Relaxed structures from a DFT study of interstitial Cu at the As core of the 90° Shockley partial in GaAs (F-43m)

They can include metastable forms and reference structures, such as a clean host or a free molecule. Learned potentials proposed many of the starting structures, and made any amorphous part.

The defect in the dipole's cell (As288CuGa288, net moment 1 μB), relaxed in r2SCAN:
577
Lattice="19.6274 -19.6999 0.0151 21.968 19.6999 -0.0305 0 0 16.0337" pbc="T T T"
As 20.443 -16.826 0.027
Ga 22.732 -15.996 0.02
As 15.687 -13.532 0.019
As 22.63 -13.539 0.013
Ga 18.009 -12.709 0.018
As 10.981 -10.254 0.024
As 17.972 -10.249 0.012
Ga 20.292 -9.435 0.008
As 20.321 -6.976 0.007
Ga 22.637 -6.156 0.001
Ga 29.508 -6.207 0.013
Ga 8.596 -6.113 0.021
Ga 15.702 -6.139 0.002
As 36.237 -3.797 -0.003
As 8.505 -3.659 0.022
As 22.752 -3.695 -0.002
As 29.568 -3.748 0.006
Ga 3.817 -2.867 0.025
Ga 18.184 -2.867 -0.001
As 18.525 -0.423 -0.001
As 35.467 2.817 0.021
As 21.134 2.874 -0.008
Ga 23.462 3.711 -0.011
Ga 37.776 3.71 0.006
Ga 16.638 3.754 -0.004
As 30.605 6.092 0.013
As 16.709 6.189 0
As 23.576 6.165 -0.006
Ga 19.001 6.996 -0.005
Ga 25.903 6.982 0.001
Ga 32.945 6.957 0.001
As 19.021 9.442 0.001
As 25.945 9.441 -0.002
Ga 14.43 10.207 0.016
Ga 21.319 10.266 -0.005
Ga 28.269 10.269 0.01
As 21.283 12.718 -0.002
As 28.246 12.73 -0.003
Ga 16.693 13.464 -0.007
Ga 23.585 13.543 -0.005
As 23.482 15.996 -0.007
Ga 18.86 16.797 -0.006
As 3.475 -0.416 0.097
Ga 1.144 0.418 0.054
Ga 7.914 0.396 0.062
Ga 30.552 3.602 0.06
As 14.407 12.646 0.054
Ga 31.886 -3.032 0.2
Ga 13.886 0.619 0.269
As 32.476 -0.663 0.79
Ga 11.644 0.609 1.305
As 34.757 -0.627 1.807
Ga 12.179 -6.049 1.946
As 12.241 -3.568 1.854
As 28.77 -0.478 1.927
Ga 24.304 0.426 1.933
As 10.971 2.93 1.896
Ga 8.706 7.006 1.945
As 16.994 -16.819 2.031
Ga 19.297 -15.986 2.03
As 19.176 -13.533 2.02
As 26.049 -13.509 1.99
Ga 14.478 -12.744 2.022
Ga 21.481 -12.716 2.014
As 14.468 -10.262 2.013
As 21.441 -10.261 2.009
As 28.307 -10.262 1.986
Ga 30.616 -9.515 1.997
Ga 9.818 -9.387 2.03
Ga 16.803 -9.433 2.018
Ga 23.742 -9.436 2.006
As 30.607 -7.088 2.002
As 16.838 -6.965 2.021
As 23.766 -6.983 2.003
As 9.829 -6.897 2.019
Ga 19.174 -6.153 2.012
Ga 26.071 -6.179 1.996
As 5.03 -3.67 2.037
As 19.297 -3.692 2.015
As 26.159 -3.721 1.99
Ga 35.124 -3.05 2.026
Ga 21.631 -2.859 1.998
Ga 28.463 -2.938 2
Ga 14.682 -2.808 1.98
As 21.955 -0.41 1.983
Ga 17.494 0.414 2.029
Ga 39.29 0.427 2.003
As 4.245 2.869 2.009
As 17.712 2.872 2.001
As 24.626 2.873 1.98
Ga 34.164 3.57 2.009
Ga 20.012 3.703 2
Ga 26.996 3.673 1.991
Ga 6.498 3.751 1.965
Ga 13.212 3.819 1.967
As 27.085 6.14 1.993
As 34.104 6.072 1.997
As 13.271 6.237 1.998
As 20.123 6.158 2.001
Ga 29.434 6.944 2.026
Ga 15.574 6.986 2.005
Ga 22.43 6.991 2
As 15.581 9.421 2.018
As 22.47 9.447 2.002
As 29.463 9.431 2.006
Ga 17.87 10.244 2.008
Ga 24.783 10.274 2.002
As 17.832 12.69 2.013
As 24.762 12.733 2.002
Ga 20.117 13.524 2.003
Ga 27.08 13.571 2.006
As 20.009 15.976 2
Ga 22.289 16.815 1.994
As 21.975 19.272 2.005
Ga 32.896 -6.321 2.107
Ga 7.35 -2.792 2.07
As 15.207 -0.398 2.059
Ga 4.666 0.422 2.082
As 31.702 2.769 2.101
As 32.869 -3.895 2.219
As 7.045 -0.339 2.211
Ga 31.012 0.396 2.417
As 11.756 -0.361 3.634
Ga 11.193 -2.75 3.915
As 38.098 -0.431 3.947
Ga 27.64 0.394 3.895
Ga 35.722 0.407 3.942
Ga 9.861 3.798 3.926
As 9.848 6.229 3.941
As 20.447 -16.826 4.032
Ga 22.738 -15.998 4.03
As 15.68 -13.543 4.022
As 22.622 -13.547 4.019
Ga 18.004 -12.719 4.02
Ga 24.913 -12.726 4.009
As 10.983 -10.26 4.027
As 17.972 -10.26 4.016
As 24.865 -10.28 4.007
Ga 27.16 -9.485 3.995
Ga 13.307 -9.385 4.008
Ga 20.291 -9.443 4.012
As 27.154 -7.051 4
As 20.324 -6.985 4.009
As 13.324 -6.897 3.985
Ga 29.463 -6.344 4.003
Ga 22.636 -6.157 4.004
Ga 15.68 -6.108 4.022
Ga 8.675 -6.001 4.03
As 29.454 -3.928 3.984
As 22.749 -3.701 3.996
As 15.774 -3.642 4.031
As 8.703 -3.495 4.036
Ga 3.788 -2.877 4.028
Ga 25.061 -2.879 3.987
Ga 18.154 -2.848 4.016
As 3.451 -0.423 4.029
As 25.337 -0.425 3.965
Ga 1.133 0.418 4.017
Ga 14.053 0.397 4.047
Ga 20.857 0.422 4.02
As 28.144 2.823 4.008
As 14.284 2.871 3.955
As 21.146 2.873 3.998
As 35.42 2.853 4.003
As 7.578 2.995 3.994
Ga 16.576 3.687 3.999
Ga 23.475 3.706 3.987
Ga 37.759 3.698 3.991
As 16.679 6.142 4.009
As 23.592 6.166 3.996
Ga 32.944 6.948 4.007
Ga 12.138 7.013 4
Ga 18.976 6.967 4.005
Ga 25.921 6.991 3.995
As 12.13 9.439 4.005
As 19.007 9.42 4.01
As 25.969 9.459 3.999
Ga 14.44 10.187 4.033
Ga 21.304 10.254 4.006
Ga 28.3 10.301 4.004
As 21.27 12.708 4.008
As 28.309 12.784 4.001
Ga 16.689 13.483 4.028
Ga 23.571 13.534 4.003
As 23.459 15.987 4
Ga 18.853 16.814 3.999
As 36.236 -3.769 4.058
As 18.513 -0.404 4.074
Ga 30.562 3.624 4.093
As 30.595 6.105 4.056
As 14.426 12.612 4.072
Ga 31.67 -3.06 4.204
Ga 8.079 0.607 4.296
As 31.133 -0.652 4.682
Ga 10.315 0.6 5.332
As 28.849 -0.639 5.748
As 10.944 2.923 5.908
As 16.965 -16.826 6.029
Ga 19.277 -15.999 6.031
As 19.165 -13.543 6.028
As 26.046 -13.508 6.027
Ga 14.516 -12.699 6.025
Ga 21.472 -12.727 6.024
As 21.43 -10.271 6.019
As 28.307 -10.266 5.999
As 14.487 -10.233 6.009
Ga 30.609 -9.491 6.024
Ga 9.82 -9.391 6.03
Ga 16.819 -9.423 6.018
Ga 23.731 -9.45 6.009
As 30.6 -7.064 6.029
As 16.853 -6.964 6.011
As 23.748 -6.999 6.009
As 9.829 -6.901 6.031
Ga 19.186 -6.153 6.013
Ga 26.052 -6.212 6.004
Ga 12.176 -6.05 6.01
As 26.11 -3.764 5.997
As 5.004 -3.7 6.021
As 19.31 -3.697 6.006
As 12.229 -3.564 6.008
Ga 28.408 -3.043 5.965
Ga 21.644 -2.866 6.004
Ga 35.064 -2.922 6.035
Ga 7.31 -2.812 6.019
As 34.773 -0.457 5.979
As 21.974 -0.418 6.011
Ga 24.288 0.435 5.984
Ga 39.251 0.416 5.97
As 4.239 2.874 6.022
As 17.69 2.867 6.008
As 24.608 2.881 5.997
Ga 13.233 3.715 5.97
Ga 20.004 3.691 5.999
Ga 26.961 3.698 5.977
Ga 34.245 3.693 6.041
Ga 6.503 3.752 6.023
As 20.119 6.15 6.006
As 13.258 6.164 5.99
As 27.074 6.158 6.005
As 34.16 6.155 6.01
Ga 8.71 6.996 5.962
Ga 15.554 6.961 6.016
Ga 22.429 6.98 5.999
Ga 29.416 6.979 6.032
As 15.574 9.403 6.038
As 22.467 9.436 6.006
As 29.457 9.453 6.018
Ga 17.864 10.231 6.016
Ga 24.78 10.26 6.002
As 17.833 12.678 6.025
As 24.752 12.717 6.003
Ga 20.113 13.533 6.011
Ga 27.067 13.548 5.997
As 20.007 15.99 6.008
Ga 22.289 16.826 6.003
As 21.98 19.285 5.987
Ga 32.896 -6.296 6.077
As 32.857 -3.869 6.14
Ga 14.639 -2.779 6.057
As 6.758 -0.403 6.099
Ga 4.479 0.411 6.064
Ga 17.318 0.422 6.071
As 31.907 2.835 6.097
As 14.927 -0.329 6.198
Ga 32.493 0.442 6.352
As 10.204 -0.388 7.64
Ga 10.817 -2.774 7.916
As 25.479 -0.429 7.927
Ga 27.866 0.394 7.869
Ga 9.876 3.77 7.928
As 20.436 -16.828 8.038
Ga 22.726 -16.001 8.034
As 15.688 -13.532 8.033
As 22.624 -13.544 8.028
Ga 18.008 -12.71 8.034
Ga 24.905 -12.688 8.018
As 10.983 -10.251 8.038
As 17.972 -10.249 8.028
As 24.871 -10.247 8.016
Ga 27.174 -9.455 8.002
Ga 13.319 -9.413 8.017
Ga 20.291 -9.436 8.024
As 20.321 -6.977 8.022
As 27.18 -7.013 8.011
As 13.355 -6.941 7.993
Ga 22.637 -6.157 8.016
Ga 29.482 -6.24 8.026
Ga 8.597 -6.114 8.036
Ga 15.704 -6.138 8.018
As 29.511 -3.797 8.005
As 36.209 -3.759 8.031
As 8.506 -3.659 8.038
As 15.829 -3.682 8.012
As 22.753 -3.696 8.013
Ga 3.814 -2.866 8.038
Ga 18.187 -2.867 8.016
Ga 25.07 -2.874 7.999
As 18.529 -0.423 8.015
As 38.207 -0.43 7.999
Ga 20.847 0.422 7.996
Ga 35.882 0.358 8.01
As 28.154 2.839 7.964
As 35.455 2.821 8.021
As 7.634 2.877 8.003
As 21.131 2.872 8.006
As 14.359 3.001 8.007
Ga 30.535 3.623 8.008
Ga 23.457 3.71 7.996
Ga 37.764 3.707 8.016
Ga 16.639 3.754 8.015
As 30.602 6.108 8.031
As 9.843 6.204 7.962
As 16.71 6.188 8.02
As 23.577 6.164 8.008
Ga 12.139 6.982 7.991
Ga 19.001 6.996 8.012
Ga 25.904 6.982 8.006
Ga 32.949 6.96 8.013
As 12.133 9.413 8.001
As 19.022 9.442 8.02
As 25.945 9.441 8.012
Ga 14.427 10.214 8.039
Ga 21.318 10.269 8.011
Ga 28.268 10.27 8.018
As 21.281 12.722 8.013
As 28.247 12.73 8.011
Ga 16.676 13.496 8.018
Ga 23.583 13.545 8.008
As 23.478 15.999 8.005
Ga 18.84 16.809 8.011
As 3.459 -0.416 8.104
Ga 1.12 0.413 8.052
Ga 7.914 0.396 8.079
As 14.399 12.654 8.078
Ga 31.795 -3.032 8.159
Ga 13.886 0.62 8.287
As 32.344 -0.683 8.501
Ga 11.645 0.61 9.322
As 12.242 -3.567 9.871
As 34.697 -0.51 9.948
Ga 24.314 0.422 9.944
As 10.971 2.931 9.914
As 16.989 -16.821 10.041
Ga 19.291 -15.989 10.042
As 19.175 -13.535 10.035
As 26.049 -13.508 10.007
Ga 14.496 -12.73 10.039
Ga 21.48 -12.719 10.031
As 14.475 -10.252 10.03
As 21.439 -10.263 10.026
As 28.308 -10.258 10.003
Ga 30.618 -9.503 10.016
Ga 9.822 -9.384 10.045
Ga 16.81 -9.427 10.034
Ga 23.739 -9.44 10.024
As 30.607 -7.075 10.02
As 16.842 -6.96 10.037
As 23.759 -6.988 10.021
As 9.831 -6.895 10.036
Ga 19.178 -6.151 10.029
Ga 26.062 -6.189 10.014
Ga 12.181 -6.047 9.962
As 5.029 -3.669 10.05
As 19.302 -3.691 10.032
As 26.141 -3.732 10.01
Ga 28.445 -2.973 10.008
Ga 21.637 -2.859 10.015
Ga 35.113 -2.912 10.046
Ga 14.683 -2.808 9.996
As 28.705 -0.508 9.963
As 21.962 -0.41 9.998
Ga 17.496 0.413 10.045
Ga 39.288 0.422 10.013
As 4.243 2.87 10.023
As 17.713 2.87 10.018
As 24.611 2.871 9.991
Ga 34.237 3.602 10.032
Ga 20.013 3.702 10.016
Ga 26.969 3.678 9.981
Ga 6.496 3.751 9.981
Ga 13.212 3.821 9.985
As 27.08 6.144 10.006
As 34.125 6.093 10.012
As 13.271 6.24 10.016
As 20.125 6.157 10.016
Ga 8.707 7.01 9.962
Ga 15.573 6.99 10.024
Ga 22.431 6.991 10.014
Ga 29.421 6.968 10.023
As 15.58 9.426 10.037
As 22.47 9.447 10.016
As 29.461 9.447 10.023
Ga 17.868 10.251 10.022
Ga 24.783 10.276 10.015
As 17.829 12.697 10.023
As 24.762 12.734 10.016
Ga 20.115 13.53 10.017
Ga 27.079 13.572 10.02
As 20.006 15.98 10.009
Ga 22.286 16.816 10.006
As 21.975 19.273 10.014
Ga 32.887 -6.264 10.118
Ga 7.349 -2.792 10.085
As 15.208 -0.398 10.076
Ga 30.966 0.333 10.127
Ga 4.658 0.422 10.09
As 31.754 2.819 10.065
As 32.863 -3.827 10.187
As 7.04 -0.339 10.224
As 11.756 -0.361 11.651
Ga 11.193 -2.749 11.932
Ga 27.633 0.396 11.936
Ga 35.839 0.403 11.931
Ga 9.86 3.801 11.943
As 20.445 -16.825 12.046
Ga 22.736 -15.997 12.045
As 15.693 -13.535 12.041
As 22.623 -13.546 12.035
Ga 18.013 -12.712 12.039
Ga 24.914 -12.724 12.026
As 10.988 -10.251 12.046
As 17.977 -10.255 12.034
As 24.867 -10.277 12.025
Ga 27.163 -9.48 12.012
Ga 13.314 -9.38 12.026
Ga 20.295 -9.439 12.031
As 20.326 -6.982 12.028
As 27.157 -7.045 12.019
As 13.326 -6.893 12.003
Ga 29.466 -6.331 12.023
Ga 22.637 -6.156 12.024
Ga 15.683 -6.106 12.04
Ga 8.675 -6 12.047
As 29.451 -3.91 12.012
As 36.241 -3.753 12.042
As 22.751 -3.699 12.019
As 15.776 -3.64 12.047
Ga 3.788 -2.877 12.042
Ga 25.064 -2.88 12.014
Ga 18.156 -2.847 12.033
As 3.455 -0.422 12.043
As 25.331 -0.422 11.991
As 38.19 -0.427 12.013
Ga 1.139 0.419 12.027
Ga 20.86 0.422 12.035
As 28.1 2.84 12.015
As 35.46 2.849 12.033
As 14.285 2.87 11.972
As 21.146 2.873 12.016
As 7.577 2.997 12.01
Ga 16.577 3.686 12.015
Ga 23.473 3.708 12.006
Ga 37.781 3.708 12.013
Ga 30.448 3.765 11.982
As 16.68 6.141 12.024
As 9.849 6.233 11.958
As 23.59 6.168 12.012
Ga 12.139 7.019 12.018
Ga 18.977 6.967 12.019
Ga 25.917 6.995 12.01
Ga 32.987 6.961 12.026
As 12.131 9.446 12.022
As 19.009 9.419 12.021
As 25.967 9.462 12.015
Ga 14.437 10.21 12.046
Ga 21.306 10.255 12.021
Ga 28.297 10.306 12.025
As 21.272 12.708 12.02
As 28.307 12.788 12.018
Ga 16.69 13.5 12.034
Ga 23.572 13.534 12.017
As 23.459 15.987 12.012
Ga 18.867 16.818 12.018
As 8.702 -3.494 12.052
As 18.515 -0.404 12.089
Ga 14.053 0.397 12.063
As 30.605 6.183 12.077
As 14.421 12.642 12.078
Ga 31.68 -3.071 12.198
Cu 31.43 1.524 12.151
Ga 8.076 0.608 12.31
As 31.133 -0.681 12.944
Ga 10.313 0.6 13.347
As 28.806 -0.625 13.818
As 10.943 2.923 13.924
As 19.171 -13.538 14.047
As 26.048 -13.505 14.044
Ga 14.522 -12.699 14.043
Ga 21.478 -12.723 14.042
As 21.434 -10.267 14.037
As 28.311 -10.26 14.016
As 14.489 -10.232 14.028
Ga 30.613 -9.481 14.042
Ga 16.821 -9.422 14.036
Ga 23.735 -9.446 14.027
As 16.853 -6.963 14.029
As 23.752 -6.997 14.029
As 30.608 -7.05 14.048
As 9.829 -6.899 14.049
Ga 19.186 -6.152 14.031
Ga 26.056 -6.211 14.026
Ga 12.176 -6.05 14.028
As 26.115 -3.764 14.026
As 5.003 -3.699 14.038
As 19.309 -3.697 14.025
As 12.228 -3.564 14.024
Ga 28.412 -3.037 14.007
Ga 21.642 -2.865 14.024
Ga 35.105 -2.937 14.039
Ga 7.309 -2.811 14.036
As 34.844 -0.476 13.968
As 21.969 -0.417 14.031
Ga 24.28 0.438 14.01
Ga 39.327 0.424 14.003
As 4.238 2.875 14.038
As 17.691 2.867 14.025
As 24.605 2.883 14.017
Ga 13.232 3.714 13.986
Ga 20.006 3.691 14.017
Ga 26.953 3.711 14.017
Ga 6.502 3.754 14.04
As 34.166 6.149 14.037
As 13.258 6.163 14.004
As 20.119 6.15 14.022
As 27.067 6.168 14.024
Ga 8.712 7.001 13.979
Ga 15.553 6.964 14.028
Ga 22.429 6.98 14.018
As 15.574 9.407 14.045
As 22.467 9.437 14.022
As 29.455 9.459 14.038
Ga 17.868 10.228 14.026
Ga 24.78 10.26 14.021
As 17.84 12.673 14.025
As 24.751 12.717 14.019
Ga 20.121 13.528 14.027
Ga 27.066 13.549 14.017
As 20.019 15.981 14.023
Ga 22.3 16.823 14.023
As 22.032 19.285 14.022
As 16.98 -16.824 14.056
Ga 19.287 -15.994 14.053
Ga 9.82 -9.388 14.052
Ga 32.903 -6.277 14.095
Ga 14.638 -2.779 14.074
As 6.757 -0.402 14.116
Ga 4.479 0.413 14.081
Ga 17.318 0.422 14.087
Ga 34.294 3.685 14.052
Ga 29.404 6.988 14.079
As 32.878 -3.837 14.158
As 14.928 -0.33 14.214
As 31.976 2.775 14.18
Ga 32.631 0.382 14.586
As 10.203 -0.388 15.655
Ga 10.816 -2.774 15.933
Ga 27.843 0.409 15.921
Ga 35.953 0.372 15.947
Ga 9.875 3.769 15.943
Ga 24.911 -12.681 16.036
As 24.881 -10.237 16.033
Ga 13.317 -9.415 16.035
Ga 27.185 -9.44 16.02
As 27.202 -6.992 16.03
As 13.354 -6.943 16.01
As 15.827 -3.683 16.029
Ga 25.068 -2.869 16.023
As 25.466 -0.424 15.954
As 38.255 -0.437 16.016
Ga 20.842 0.425 16.016
As 28.158 2.848 15.986
As 7.633 2.877 16.02
As 14.359 3.001 16.023
As 9.843 6.203 15.978
Ga 12.14 6.979 16.006
As 12.135 9.41 16.015
